Relaxed crystal structures

Ba3Zn2Ge2 (Immm), relaxed in r2SCAN:
{"group": "Immm", "cell": {"a": 4.941, "b": 19.796, "c": 4.436}, "sites": [["Ba", "2c", 0.5, 0.5, 0], ["Ba", "4g", 0, 0.1844, 0], ["Ge", "4g", 0, 0.3672, 0], ["Zn", "4h", 0, 0.4338, 0.5]]}

CaIn7 (Fm-3m), relaxed in r2SCAN:
{"group": "Fm-3m", "cell": {"a": 9.424}, "sites": [["Ca", "4a", 0, 0, 0], ["In", "4b", 0.5, 0.5, 0.5], ["In", "24d", 0, 0.25, 0.25]]}
